Relaxed structures from a DFT study of the reaction N-H* + SiCl4 → N-SiCl3* + HCl (first ligand exchange) on α-cristobalite SiO2(101) with 4.9 NH2 per nm²

They can include metastable forms, forms that only their symmetry keeps from distorting, and reference structures, such as a clean host or a free molecule. Many lattices were held, and may come from another functional. Learned potentials proposed many of the starting structures, and made any amorphous part.

A slab (3 Cl, 23 H, 8 N, 56 O and 33 Si atoms), relaxed in r2SCAN+rVV10 with the first 40 atoms held:
123
Lattice="12.8567 0 0 -2.0524 12.6918 0 0 0 27.5" pbc="T T F"
H 7.08 2.814 6
H 3.353 5.987 6
H -0.375 9.16 6
H 8.755 12.333 6
H 1.73 0.184 6.474
H 10.859 3.357 6.474
H 7.132 6.53 6.474
H 3.405 9.703 6.474
O 5.86 1.102 7.332
O 2.133 4.275 7.332
O 11.262 7.448 7.332
O 7.535 10.621 7.332
Si 6.589 2.542 7.355
Si 2.862 5.715 7.355
Si -0.866 8.888 7.355
Si 8.264 12.061 7.355
Si 2.254 0.294 7.843
O 9.266 0.518 7.774
Si 11.383 3.467 7.843
O 5.539 3.691 7.774
Si 7.656 6.64 7.843
O 1.812 6.864 7.774
Si 3.929 9.813 7.843
O 10.942 10.037 7.774
O 0 2.816 7.898
O 9.129 5.989 7.898
O 5.402 9.162 7.898
O 1.675 12.335 7.898
Si 5.232 0.017 8.345
O 2.383 1.84 8.29
Si 1.505 3.19 8.345
O 11.512 5.013 8.29
Si 10.634 6.363 8.345
O 7.785 8.186 8.29
Si 6.907 9.536 8.345
O 4.058 11.358 8.29
O 7.806 2.577 8.414
O 4.078 5.75 8.414
O 0.351 8.923 8.414
O 9.48 12.096 8.414
Si 5.378 4.894 8.849
Si 1.651 8.069 8.845
Si 10.776 11.236 8.848
Si 9.104 1.717 8.854
O 10.409 2.673 8.868
O 6.682 5.848 8.867
O 2.955 9.022 8.868
O -0.774 12.189 8.868
O 5.254 0.646 9.834
O 1.527 3.814 9.838
O 10.672 7 9.824
O 6.952 10.172 9.825
O 8.912 1.134 10.35
O 5.178 4.323 10.345
O 1.454 7.497 10.342
O 10.548 10.639 10.33
Si 4.668 0.398 11.313
O 0.225 2.114 11.346
Si 0.942 3.56 11.319
O 9.291 5.34 11.317
Si 10.062 6.76 11.293
O 5.57 8.524 11.324
Si 6.356 9.937 11.3
O 1.82 11.682 11.328
O 9.043 7.958 11.645
O 5.335 11.139 11.644
O 3.657 1.593 11.711
O -0.108 4.738 11.682
Si 5.753 4.507 11.847
Si 2.042 7.671 11.837
Si -1.709 10.802 11.822
Si 9.472 1.313 11.859
O -0.239 10.137 11.896
O 10.943 0.661 12.006
O 7.218 3.845 11.975
O 3.505 7.012 11.959
O -1.566 12.358 12.229
O 9.582 2.867 12.277
O 5.881 6.06 12.278
O 2.158 9.222 12.289
O 5.862 0.413 12.401
Si 12.471 1.031 12.391
O 2.141 3.63 12.406
Si 8.741 4.248 12.382
O 11.27 6.782 12.371
Si 5.021 7.428 12.382
O 7.55 9.956 12.391
Si 1.257 10.566 12.358
Si 3.449 2.765 12.809
Si -0.271 5.933 12.762
O 1.028 6.893 12.831
Si 8.855 9.084 12.805
Si 5.129 12.254 12.807
O 8.478 0.533 12.875
O 4.74 3.745 12.851
O 10.17 10.034 12.861
N 8.979 4.891 13.939
N 5.212 8.079 13.946
N 1.378 11.195 13.947
N 12.546 1.684 13.96
H 8.822 5.886 14.085
H 5.025 9.072 14.071
H 0.859 12.052 14.112
H 0.621 1.856 14.327
N 3.145 2.044 14.334
N 8.616 8.35 14.32
N 4.874 11.517 14.321
N -0.421 5.328 14.357
H 11.638 4.718 14.517
H 7.65 8.243 14.612
H 3.909 11.437 14.62
H 11.969 1.262 14.674
H 3.883 1.434 14.67
H 8.654 4.365 14.738
H 4.833 7.557 14.725
H 1.173 10.538 14.691
H 2.914 2.697 15.074
H 9.223 8.583 15.091
H 5.492 11.717 15.092
Cl 2.466 5.413 15.53
Si 0.461 5.794 15.701
Cl 0.314 7.794 16.113
Cl -0.231 4.767 17.32
